Relaxed structures from a DFT study of interstitial H in amorphous InGaZnO4 of low density (5.24 g/cm³)

They can include metastable forms and reference structures, such as a clean host or a free molecule. Learned potentials proposed many of the starting structures, and made any amorphous part.

A periodic cell (Ga24HIn24O96Zn24, charge +1), relaxed in HSE06:
169
Lattice="13.4899 0 0 0 13.4899 0 0 0 13.4899" pbc="T T T"
In 4.926 2.819 0.021
Ga 0.144 4.121 0.038
O 11.612 8.261 0.056
O 10.121 11.195 0.338
O 5.626 0.757 0.404
O 9.375 2.688 0.52
Zn 8.244 12.132 0.544
O 7.217 10.492 0.657
In 7.585 1.664 0.787
O 3.017 2.169 0.769
Ga 7.59 7.371 0.861
O 7.839 5.562 0.964
O 0.547 9.146 1.347
In 3.867 0.238 1.486
O 8.807 0.16 1.53
O 10.772 4.828 1.548
O 2.574 6.578 1.564
O 6.211 3.015 1.704
Zn 0.716 6.092 1.652
Ga 12.403 8.422 1.729
Zn 10.771 0.393 1.82
O 0.695 4.057 1.776
O 3.281 10.473 1.773
Zn 2.391 8.694 1.903
Ga 10.048 3.236 2.137
Ga 10.408 10.931 2.195
Ga 7.328 10.017 2.381
O 7.521 8.116 2.537
O 12.749 6.86 2.644
O 11.324 2.068 2.671
In 1.897 2.711 2.728
In 6.976 4.628 2.688
O 11.178 9.343 2.709
O 5.51 6.187 2.832
O 11.35 12.312 2.877
O 2.618 0.806 3.04
Ga 11.325 5.758 3.022
O 8.883 10.49 3.141
O 8.643 3.38 3.236
O 5.738 9.87 3.246
O 4.687 12.752 3.222
In 3.499 5.886 3.344
Ga 4.218 10.954 3.264
Ga 5.595 7.963 3.422
O 3.622 8.03 3.495
O 3.386 3.838 3.637
Zn 9.575 8.581 3.67
O 10.193 6.767 4.126
O 0.485 2.217 4.217
Ga 12.203 2.712 4.164
O 11.889 4.538 4.322
Ga 3.78 0.437 4.418
Zn 12.008 11.756 4.541
O 7.372 5.082 4.737
O 3.301 10.601 4.772
Zn 8.821 3.554 5.076
O 4.603 1.821 5.31
H 6.631 4.815 5.34
O 5.65 8.006 5.304
Zn 3.534 8.816 5.314
O 11.727 1.537 5.518
Ga 3.919 3.567 5.47
O 3.413 5.653 5.494
O 0.13 12.264 5.514
Zn 8.675 6.421 5.554
O 8.727 8.676 5.581
In 0.253 0.811 5.738
O 11.468 10.546 5.929
Zn 2.123 11.634 5.866
In 11.622 5.944 6.048
O 2.943 13.361 5.956
O 9.815 4.926 6.177
O 5.512 4.223 6.39
Ga 7.053 8.577 6.392
O 2.457 3.439 6.633
In 4.996 6.367 6.633
Ga 10.261 9.33 6.569
O 8.703 2.571 6.694
Zn 1.825 5.293 6.707
O 13.488 5.846 6.802
Zn 10.372 1.387 6.854
O 7.213 6.777 6.998
O 11.036 7.738 7.033
O 3.272 8.022 6.996
Zn 4.355 0.737 7.052
Zn 13.128 10.901 7.067
O 1.52 10.463 7.241
In 6.723 2.868 7.528
O 6.223 0.809 7.593
O 0.544 1.343 7.65
Ga 9.741 4.068 7.842
O 6.443 9.55 7.772
Ga 2.006 8.909 8.009
Ga 1.987 2.407 8.071
O 9.596 10.099 8.104
O 10.241 0.035 8.165
O 10.969 2.731 8.39
Zn 10.598 11.739 8.372
O 3.478 1.518 8.617
O 8.033 4.303 8.611
O 10.753 5.487 8.601
Zn 13.488 6.522 8.595
O 2.113 5.794 8.704
O 0.408 8.39 8.743
O 5.126 6.593 8.757
O 12.357 11.116 8.81
Zn 10.485 7.411 8.891
Zn 12.868 2.21 8.969
Zn 5.072 8.959 9.036
Ga 6.918 0.109 9.13
In 7.221 6.228 9.052
In 7.956 9.723 9.318
O 5.85 3.095 9.496
O 1.063 3.166 9.46
Ga 3.455 6.728 9.492
O 7.651 11.956 9.477
O 8.672 7.614 9.577
O 3.188 8.645 9.578
O 8.139 1.321 9.833
In 10.224 1.216 9.911
Ga 4.611 1.858 10.006
In 12.741 9.63 10.092
Zn 11.191 4.648 10.232
O 5.438 0.217 10.304
O 13.01 5.664 10.339
O 6.371 8.841 10.416
O 12.189 1.318 10.567
In 7.728 3.251 10.575
In 1.432 4.845 10.565
O 11.156 8.311 10.629
O 9.875 3.262 10.98
O 7.536 5.49 11.044
Ga 8.498 12.142 11.091
O 10.181 12.825 11.144
O 2.909 6.363 11.24
Zn 2.19 8.406 11.339
Zn 8.994 6.857 11.393
O 8.653 10.291 11.368
O 0.322 8.539 11.55
O 3.883 2.171 11.666
O 10.578 5.804 11.86
In 12.378 6.996 11.975
O 12.091 10.71 12.034
O 5.21 10.876 12.182
In 5.463 12.937 12.212
Ga 12.591 1.401 12.318
O 1.515 3.784 12.339
O 1.625 10.913 12.265
O 0.93 0.948 12.412
In 6.71 9.403 12.355
In 10.274 9.401 12.442
Zn 1.568 12.719 12.395
O 7.548 12.945 12.404
Ga 2.286 2.163 12.53
O 6.871 3.062 12.511
Ga 11.191 12.222 12.563
In 6.611 5.191 12.819
In 10.353 4.073 12.922
O 8.58 8.078 12.931
O 12.25 3.097 12.951
O 3.107 8.571 13.044
Zn 0.189 9.846 13.06
O 4.656 4.865 13.235
In 3.477 10.614 13.226
O 3.432 12.812 13.176
O 13.483 5.91 13.322
In 3.813 6.691 13.289
O 5.979 7.472 13.332
O 11.826 0.165 13.465

A periodic cell (Ga24HIn24O96Zn24, charge +1), relaxed in r2SCAN:
169
Lattice="13.4899 0 0 0 13.4899 0 0 0 13.4899" pbc="T T T"
In 4.899 2.824 0.069
Ga 0.137 4.166 0.063
O 11.671 8.305 0.057
O 10.099 11.223 0.319
O 5.603 0.775 0.482
O 9.394 2.706 0.602
Zn 8.224 12.15 0.569
O 7.176 10.528 0.655
In 7.588 1.693 0.798
O 3.001 2.162 0.804
Ga 7.647 7.39 0.893
O 7.964 5.587 1
O 0.596 9.121 1.353
In 3.821 0.191 1.514
O 8.795 0.171 1.545
O 2.64 6.588 1.494
O 10.8 4.834 1.593
Zn 0.781 6.137 1.647
O 6.275 3.167 1.655
Ga 12.433 8.433 1.749
Zn 10.753 0.429 1.819
O 0.668 4.101 1.807
O 3.307 10.411 1.776
Zn 2.415 8.65 1.936
Ga 10.057 3.256 2.237
Ga 10.421 10.966 2.18
Ga 7.347 10.044 2.382
O 7.647 8.155 2.562
O 11.343 2.068 2.703
In 1.857 2.694 2.717
O 5.57 6.263 2.702
O 12.818 6.875 2.666
O 11.177 9.363 2.689
In 7.052 4.722 2.79
O 11.366 12.351 2.857
O 2.46 0.709 2.991
Ga 11.407 5.756 3.043
O 8.891 10.574 3.131
O 8.645 3.41 3.331
In 3.587 5.821 3.262
O 5.765 9.855 3.268
Ga 4.187 10.862 3.322
O 4.576 12.682 3.281
O 3.635 7.987 3.482
Ga 5.611 7.973 3.451
O 3.391 3.781 3.58
Zn 9.572 8.614 3.643
Ga 12.23 2.673 4.221
O 10.335 6.832 4.164
O 0.525 2.226 4.262
O 11.889 4.503 4.337
Ga 3.583 0.355 4.403
Zn 11.95 11.839 4.558
O 7.36 5.316 4.801
O 3.339 10.458 4.875
Zn 8.738 3.769 5.159
O 4.423 1.737 5.256
O 5.675 7.95 5.332
Zn 3.445 8.591 5.337
O 3.83 5.565 5.392
O 11.8 1.425 5.521
Ga 3.902 3.545 5.469
Zn 8.792 6.535 5.522
O 8.712 8.759 5.537
O 0.111 12.21 5.515
In 0.401 0.757 5.758
O 11.4 10.627 5.949
Zn 2.08 11.509 5.859
In 11.684 6.009 6.003
O 2.702 13.351 5.957
O 9.861 5.008 6.24
In 5.746 5.86 6.21
Ga 7.045 8.613 6.401
O 2.429 3.658 6.617
O 5.515 3.815 6.569
Ga 10.229 9.366 6.566
O 8.838 2.596 6.677
Zn 2.048 5.663 6.664
O 2.567 7.671 6.703
O 0.04 5.826 6.79
Zn 10.48 1.411 6.861
Zn 4.242 0.81 7.003
O 10.989 7.766 7.045
O 7.441 6.874 7.077
Zn 13.068 10.957 7.073
O 1.447 10.456 7.314
In 6.93 2.654 7.532
O 6.11 0.723 7.604
O 0.533 1.486 7.637
O 6.412 9.586 7.786
Ga 9.771 4.128 7.885
Ga 1.781 8.787 7.905
Ga 1.931 2.624 8.029
O 9.563 10.123 8.118
O 10.169 0.061 8.162
O 10.986 2.762 8.441
Zn 10.557 11.769 8.363
O 3.402 1.614 8.556
O 8 4.291 8.641
O 5.174 6.279 8.587
Zn 13.433 6.404 8.598
O 10.732 5.512 8.73
O 2.093 5.746 8.73
O 0.257 8.311 8.779
O 12.315 11.167 8.822
Zn 10.5 7.441 8.909
Zn 12.885 2.23 9.029
Zn 5.036 9.051 9.037
Ga 6.847 0.07 9.141
In 7.205 6.304 9.127
H 5.254 3.952 9.239
Ga 3.553 6.641 9.328
O 3.195 8.558 9.333
In 7.944 9.7 9.339
O 7.6 11.955 9.518
O 8.025 1.468 9.607
O 1.089 3.15 9.575
O 5.685 3.145 9.567
O 8.7 7.641 9.655
In 10.183 1.236 9.903
Ga 4.432 1.781 10.024
In 12.727 9.665 10.097
O 5.399 0.252 10.333
Zn 11.235 4.598 10.303
O 13.017 5.626 10.383
O 6.323 8.741 10.398
O 12.171 1.286 10.573
In 7.799 3.322 10.618
In 1.482 4.881 10.616
O 11.148 8.333 10.662
O 9.895 3.215 11.051
O 7.548 5.483 11.113
Ga 8.461 12.126 11.13
O 10.13 12.852 11.133
O 3.023 6.382 11.151
Zn 2.218 8.316 11.191
Zn 9.027 6.857 11.439
O 8.6 10.285 11.384
O 0.37 8.554 11.529
O 3.836 2.143 11.7
O 10.593 5.806 11.898
In 12.4 7.019 11.963
O 12.086 10.739 12.026
O 5.205 10.884 12.125
Ga 12.55 1.434 12.327
O 1.578 10.956 12.307
In 5.445 12.954 12.264
O 1.56 3.845 12.416
In 6.681 9.379 12.358
O 7.537 13.012 12.418
O 0.887 0.976 12.474
O 6.878 2.999 12.492
In 10.279 9.418 12.457
Ga 11.178 12.252 12.547
Zn 1.496 12.743 12.464
Ga 2.243 2.185 12.576
O 12.254 3.146 12.935
In 6.672 5.123 12.943
O 8.607 8.101 12.948
O 3.162 8.588 12.867
In 10.351 4.117 13.015
Zn 0.202 9.81 13.063
O 4.67 4.855 13.167
In 3.883 6.723 13.219
In 3.459 10.604 13.205
O 3.418 12.807 13.172
O 0.015 5.959 13.335
O 6.022 7.487 13.371
O 11.772 0.204 13.47

A periodic cell (Ga24HIn24O96Zn24, charge +1), relaxed in HSE06:
169
Lattice="13.4899 0 0 0 13.4899 0 0 0 13.4899" pbc="T T T"
In 4.916 2.846 0.055
Ga 0.118 4.148 0.054
O 11.656 8.302 0.056
O 10.111 11.227 0.336
O 5.615 0.792 0.468
O 9.373 2.716 0.586
Zn 8.236 12.165 0.562
O 7.224 10.518 0.662
In 7.58 1.709 0.847
O 3.024 2.187 0.801
Ga 7.644 7.398 0.87
O 7.925 5.59 0.96
O 0.576 9.132 1.356
In 3.85 0.227 1.516
O 2.632 6.586 1.504
O 8.792 0.187 1.553
O 10.786 4.826 1.591
Zn 0.777 6.114 1.625
O 6.247 3.137 1.687
Ga 12.425 8.427 1.742
Zn 10.765 0.408 1.834
O 0.672 4.079 1.786
O 3.289 10.42 1.799
Zn 2.396 8.663 1.941
Ga 10.058 3.242 2.214
Ga 10.418 10.957 2.191
Ga 7.359 10.039 2.386
O 7.654 8.154 2.539
O 12.818 6.866 2.643
O 11.336 2.062 2.703
In 1.857 2.701 2.722
In 7.065 4.714 2.736
O 5.575 6.255 2.724
O 11.17 9.351 2.684
O 11.372 12.328 2.873
O 2.512 0.748 2.995
Ga 11.422 5.741 3.031
O 8.892 10.572 3.145
O 5.758 9.855 3.232
O 8.638 3.383 3.295
In 3.593 5.822 3.25
Ga 4.193 10.879 3.325
O 4.59 12.697 3.274
Ga 5.599 7.982 3.43
O 3.635 7.979 3.479
O 3.35 3.804 3.6
Zn 9.579 8.598 3.641
O 0.514 2.194 4.243
Ga 12.229 2.667 4.211
O 10.366 6.813 4.163
O 11.914 4.497 4.325
Ga 3.625 0.382 4.408
Zn 11.981 11.801 4.564
O 7.41 5.294 4.734
O 3.346 10.459 4.869
Zn 8.754 3.733 5.124
O 4.436 1.771 5.28
O 5.725 7.941 5.294
Zn 3.402 8.59 5.32
O 3.858 5.578 5.373
O 11.791 1.441 5.524
Ga 3.892 3.567 5.482
Zn 8.832 6.505 5.51
O 8.743 8.727 5.54
O 0.127 12.223 5.527
In 0.365 0.759 5.754
Zn 2.119 11.52 5.888
In 5.807 5.849 6.046
In 11.691 5.992 5.99
O 11.43 10.594 5.958
O 2.766 13.342 5.952
O 9.886 4.964 6.224
Ga 7.077 8.581 6.389
O 2.434 3.689 6.633
O 5.516 3.867 6.597
Ga 10.248 9.348 6.574
O 8.806 2.577 6.653
Zn 2.04 5.686 6.69
O 2.535 7.688 6.702
O 0.022 5.821 6.803
Zn 10.453 1.396 6.857
Zn 4.242 0.791 7.02
O 7.43 6.811 7.034
O 10.986 7.736 7.04
Zn 13.094 10.949 7.093
O 1.472 10.466 7.33
In 6.912 2.656 7.508
O 6.116 0.736 7.625
O 0.551 1.484 7.616
O 6.445 9.533 7.769
Ga 9.762 4.102 7.875
Ga 1.797 8.803 7.939
Ga 1.931 2.634 8.026
O 9.563 10.11 8.111
O 10.184 0.054 8.172
O 10.97 2.747 8.43
Zn 10.56 11.756 8.358
O 3.399 1.629 8.561
O 7.985 4.248 8.63
Zn 13.432 6.437 8.598
O 10.659 5.499 8.742
O 5.189 6.57 8.74
O 2.106 5.737 8.758
O 0.245 8.336 8.772
O 12.315 11.154 8.833
Zn 10.463 7.432 8.9
Zn 12.886 2.2 9.014
Zn 5.092 8.845 9.007
In 7.229 6.251 9.076
Ga 6.85 0.077 9.16
H 5.236 3.902 9.227
In 7.934 9.725 9.334
Ga 3.511 6.659 9.415
O 3.158 8.564 9.369
O 1.064 3.167 9.547
O 7.625 11.972 9.512
O 5.682 3.12 9.572
O 8.656 7.639 9.624
O 8.035 1.452 9.652
In 10.187 1.233 9.903
Ga 4.424 1.764 10.033
In 12.698 9.65 10.102
O 5.391 0.239 10.345
Zn 11.208 4.618 10.306
O 12.996 5.643 10.376
O 6.34 8.884 10.434
O 12.166 1.295 10.574
In 7.8 3.305 10.63
In 1.438 4.875 10.617
O 11.128 8.32 10.665
O 9.886 3.215 11.048
O 7.55 5.473 11.072
Ga 8.476 12.131 11.128
O 2.957 6.376 11.205
Zn 2.204 8.369 11.221
O 10.131 12.878 11.16
Zn 9.018 6.87 11.411
O 8.64 10.301 11.382
O 0.342 8.559 11.53
O 3.833 2.157 11.7
O 10.577 5.803 11.908
In 12.381 7.02 11.97
O 12.068 10.735 12.027
O 5.202 10.906 12.229
Ga 12.558 1.424 12.326
O 1.588 10.958 12.328
In 5.447 12.955 12.276
O 1.526 3.827 12.396
In 6.69 9.418 12.376
O 7.529 12.988 12.411
O 0.897 0.982 12.468
O 6.868 3.049 12.501
In 10.275 9.422 12.463
Zn 1.525 12.752 12.473
Ga 2.25 2.191 12.588
Ga 11.176 12.25 12.555
O 12.236 3.127 12.942
In 6.646 5.182 12.88
O 8.609 8.102 12.932
O 3.156 8.598 12.898
In 10.344 4.107 13.002
Zn 0.19 9.823 13.059
O 4.67 4.879 13.185
In 3.855 6.73 13.225
In 3.447 10.615 13.243
O 3.421 12.825 13.203
O 13.476 5.937 13.325
O 6.021 7.49 13.35
O 11.797 0.189 13.471

A periodic cell (Ga24HIn24O96Zn24, charge +1), relaxed in r2SCAN:
169
Lattice="13.4899 0 0 0 13.4899 0 0 0 13.4899" pbc="T T T"
In 4.912 2.82 0.123
Ga 0.148 4.148 0.061
O 11.627 8.278 0.073
O 10.105 11.227 0.319
O 5.605 0.747 0.485
O 9.386 2.695 0.612
O 7.184 10.523 0.642
Zn 8.221 12.151 0.552
In 7.582 1.683 0.827
O 2.989 2.137 0.831
Ga 7.626 7.379 0.882
O 7.909 5.569 0.983
O 0.58 9.157 1.335
In 3.819 0.174 1.504
O 2.598 6.593 1.509
O 8.799 0.156 1.557
O 10.758 4.853 1.594
Zn 0.745 6.117 1.667
Ga 12.426 8.459 1.738
O 3.288 10.425 1.743
Zn 10.757 0.443 1.812
O 6.224 3.055 1.793
O 0.683 4.079 1.811
Zn 2.399 8.659 1.883
Ga 10.029 3.271 2.24
Ga 10.424 10.989 2.176
Ga 7.345 10.04 2.366
O 7.602 8.147 2.549
O 11.332 2.092 2.692
In 1.855 2.667 2.739
O 5.542 6.241 2.724
O 12.799 6.902 2.662
O 11.208 9.406 2.712
In 7.033 4.705 2.769
O 11.378 12.365 2.866
Ga 11.377 5.795 3.026
O 2.513 0.695 3.056
O 8.893 10.563 3.115
O 4.628 12.64 3.249
In 3.557 5.846 3.258
O 5.764 9.857 3.258
Ga 4.178 10.821 3.289
O 8.627 3.397 3.35
Ga 5.626 7.97 3.432
O 3.642 8.017 3.46
O 3.369 3.789 3.624
Zn 9.595 8.651 3.658
O 10.307 6.856 4.15
O 0.475 2.203 4.248
Ga 12.198 2.738 4.195
O 11.924 4.565 4.315
Ga 3.62 0.195 4.415
Zn 12.001 11.774 4.528
O 7.36 5.332 4.768
O 3.287 10.481 4.836
H 5.441 1.828 4.865
O 4.527 1.704 5.154
Zn 8.655 3.747 5.191
O 5.699 7.962 5.31
Zn 3.381 8.608 5.304
O 3.776 5.632 5.409
O 11.7 1.561 5.545
Ga 3.851 3.662 5.487
Zn 8.807 6.518 5.501
O 8.737 8.798 5.53
O 0.143 12.258 5.525
In 0.195 0.814 5.79
O 11.459 10.598 5.934
Zn 2.082 11.521 5.907
In 11.684 6 6.016
In 5.754 5.908 6.146
O 2.957 13.275 6.05
O 9.871 4.972 6.215
O 5.523 3.825 6.406
Ga 7.078 8.617 6.382
O 2.398 3.609 6.598
Ga 10.249 9.376 6.57
O 8.708 2.605 6.721
Zn 2.012 5.695 6.684
O 2.511 7.709 6.68
O 0.032 5.803 6.816
Zn 10.345 1.456 6.871
O 7.468 6.863 7.041
O 10.991 7.764 7.033
Zn 13.064 10.957 7.101
Zn 4.29 0.601 7.195
O 1.438 10.475 7.349
O 6.16 0.723 7.577
O 0.564 1.439 7.66
In 6.815 2.768 7.682
O 6.437 9.583 7.759
Ga 9.779 4.16 7.89
Ga 1.767 8.794 7.934
Ga 1.973 2.582 8.052
O 9.589 10.125 8.125
O 10.236 0.074 8.16
O 10.972 2.782 8.441
Zn 10.551 11.779 8.412
O 5.179 6.619 8.526
O 3.472 1.648 8.595
Zn 13.357 6.394 8.618
O 8.055 4.361 8.656
O 10.825 5.534 8.685
O 2.125 5.708 8.72
O 0.226 8.299 8.774
O 12.317 11.173 8.848
Zn 10.491 7.453 8.902
Zn 12.878 2.247 9.011
Zn 5.075 8.865 8.954
Ga 6.873 0.083 9.148
In 7.189 6.296 9.111
Ga 3.544 6.631 9.34
O 3.158 8.55 9.345
In 7.938 9.713 9.328
O 7.631 11.955 9.499
O 1.081 3.145 9.553
O 5.839 3.139 9.575
O 8.696 7.637 9.633
O 8.085 1.401 9.694
In 10.197 1.244 9.918
Ga 4.578 1.909 10.041
In 12.72 9.655 10.108
O 5.39 0.241 10.301
Zn 11.204 4.608 10.298
O 13.02 5.613 10.407
O 6.333 8.755 10.392
O 12.18 1.316 10.574
In 7.728 3.292 10.632
In 1.484 4.863 10.605
O 11.14 8.327 10.671
O 9.86 3.239 11.05
O 7.531 5.503 11.1
Ga 8.475 12.137 11.12
O 10.159 12.832 11.125
O 3.027 6.365 11.158
Zn 2.216 8.333 11.179
Zn 9.015 6.859 11.423
O 8.61 10.291 11.382
O 0.363 8.54 11.537
O 3.89 2.149 11.731
O 10.581 5.806 11.894
In 12.391 7.009 11.981
O 12.098 10.728 12.043
O 5.216 10.896 12.133
O 1.594 10.953 12.24
In 5.443 12.972 12.232
Ga 12.566 1.438 12.329
In 6.686 9.386 12.341
O 1.567 3.826 12.41
Zn 1.509 12.743 12.408
O 7.542 13.013 12.409
O 0.905 0.977 12.459
In 10.269 9.413 12.458
Ga 2.278 2.174 12.569
O 6.871 3.038 12.578
Ga 11.19 12.246 12.55
In 6.613 5.183 12.891
O 8.588 8.094 12.943
O 3.113 8.583 12.896
O 12.247 3.14 12.954
In 10.329 4.106 13.004
Zn 0.22 9.832 13.043
In 3.841 6.717 13.224
In 3.462 10.608 13.171
O 3.408 12.81 13.16
O 4.643 4.857 13.288
O 0.009 5.941 13.349
O 5.996 7.477 13.353
O 11.785 0.203 13.469

A periodic cell (Ga24HIn24O96Zn24, charge +1), relaxed in HSE06:
169
Lattice="13.4899 0 0 0 13.4899 0 0 0 13.4899" pbc="T T T"
Ga 0.138 4.133 0.049
In 4.914 2.835 0.102
O 11.619 8.279 0.071
O 10.111 11.23 0.336
O 5.605 0.767 0.47
O 9.36 2.719 0.6
Zn 8.228 12.165 0.552
O 7.216 10.521 0.659
In 7.571 1.699 0.84
O 3 2.154 0.82
Ga 7.608 7.39 0.863
O 7.883 5.582 0.964
O 0.568 9.161 1.332
In 3.833 0.203 1.498
O 2.602 6.583 1.509
O 8.79 0.18 1.556
O 10.745 4.849 1.6
Zn 0.748 6.095 1.645
Ga 12.425 8.45 1.731
Zn 10.759 0.429 1.828
O 6.215 3.067 1.776
O 0.69 4.057 1.789
O 3.28 10.424 1.751
Zn 2.392 8.66 1.872
Ga 10.018 3.267 2.226
Ga 10.424 10.976 2.184
Ga 7.35 10.036 2.378
O 7.575 8.144 2.532
O 12.804 6.891 2.641
O 11.314 2.092 2.693
In 1.851 2.67 2.745
In 7.047 4.704 2.735
O 5.546 6.226 2.749
O 11.215 9.398 2.709
O 11.37 12.348 2.883
Ga 11.39 5.784 3.023
O 2.55 0.726 3.054
O 8.899 10.542 3.128
In 3.564 5.848 3.249
O 5.759 9.863 3.245
O 4.629 12.645 3.227
O 8.613 3.375 3.329
Ga 4.177 10.828 3.285
Ga 5.627 7.975 3.417
O 3.648 8.006 3.45
O 3.331 3.81 3.636
Zn 9.619 8.646 3.676
O 0.46 2.178 4.233
Ga 12.191 2.733 4.185
O 10.342 6.85 4.158
O 11.933 4.559 4.312
Ga 3.657 0.211 4.407
Zn 12.018 11.748 4.538
O 7.41 5.334 4.717
O 3.274 10.475 4.816
H 5.457 1.852 4.869
O 4.543 1.727 5.139
Zn 8.668 3.735 5.171
O 5.733 7.954 5.283
Zn 3.349 8.603 5.282
O 3.807 5.641 5.393
O 11.685 1.567 5.54
Ga 3.853 3.677 5.485
Zn 8.835 6.516 5.51
O 0.146 12.27 5.534
O 8.75 8.765 5.55
In 0.157 0.815 5.783
O 11.474 10.57 5.945
Zn 2.101 11.527 5.914
In 5.804 5.888 6.021
In 11.688 5.991 6.01
O 3.024 13.247 6.034
O 9.884 4.956 6.212
O 5.545 3.834 6.377
Ga 7.082 8.594 6.389
O 2.425 3.634 6.617
Ga 10.258 9.361 6.587
O 8.687 2.598 6.705
Zn 2.013 5.711 6.708
O 2.495 7.722 6.68
O 0.02 5.811 6.819
Zn 10.322 1.445 6.868
O 7.431 6.821 7.029
O 10.981 7.742 7.038
Zn 13.083 10.945 7.116
Zn 4.301 0.569 7.22
O 1.459 10.481 7.356
O 6.171 0.726 7.595
O 0.578 1.443 7.632
In 6.805 2.768 7.666
O 6.452 9.561 7.759
Ga 9.774 4.144 7.886
Ga 1.979 2.582 8.044
Ga 1.78 8.804 7.953
O 9.584 10.119 8.127
O 10.243 0.071 8.169
O 10.963 2.77 8.431
Zn 10.556 11.772 8.409
O 3.469 1.64 8.597
O 8.049 4.333 8.649
Zn 13.368 6.423 8.616
O 10.781 5.522 8.697
O 2.127 5.73 8.746
O 5.187 6.679 8.674
O 0.221 8.325 8.769
Zn 10.452 7.437 8.904
O 12.316 11.157 8.857
Zn 12.885 2.227 8.998
Zn 5.095 8.837 8.983
In 7.191 6.252 9.091
Ga 6.88 0.09 9.165
In 7.934 9.73 9.331
Ga 3.531 6.647 9.404
O 3.14 8.559 9.371
O 1.074 3.163 9.522
O 7.645 11.966 9.503
O 5.852 3.11 9.562
O 8.65 7.631 9.621
O 8.099 1.385 9.731
In 10.204 1.245 9.915
Ga 4.578 1.901 10.039
In 12.694 9.639 10.112
O 5.389 0.236 10.312
Zn 11.187 4.624 10.306
O 13.01 5.629 10.403
O 6.338 8.884 10.425
O 12.177 1.324 10.574
In 7.73 3.277 10.631
In 1.456 4.864 10.598
O 11.122 8.318 10.675
O 9.856 3.24 11.049
O 7.53 5.488 11.087
Ga 8.485 12.143 11.122
O 10.158 12.854 11.149
O 2.981 6.367 11.197
Zn 2.199 8.355 11.21
Zn 9 6.861 11.416
O 8.64 10.305 11.387
O 0.337 8.541 11.537
O 3.885 2.168 11.72
O 10.571 5.803 11.908
In 12.376 7.008 11.987
O 12.079 10.724 12.043
O 5.212 10.915 12.208
In 5.443 12.973 12.239
Ga 12.572 1.425 12.326
O 1.604 10.952 12.252
O 0.914 0.98 12.442
O 1.54 3.814 12.384
In 6.697 9.423 12.363
Zn 1.537 12.748 12.401
O 7.532 12.992 12.407
In 10.267 9.414 12.464
Ga 2.28 2.18 12.567
O 6.863 3.05 12.568
Ga 11.185 12.243 12.558
In 6.613 5.186 12.867
O 8.585 8.101 12.938
O 3.112 8.586 12.922
O 12.238 3.12 12.96
In 10.336 4.095 12.995
Zn 0.21 9.842 13.038
In 3.84 6.722 13.224
In 3.452 10.613 13.193
O 3.411 12.821 13.179
O 4.655 4.872 13.274
O 13.47 5.92 13.342
O 5.989 7.49 13.338
O 11.805 0.189 13.469
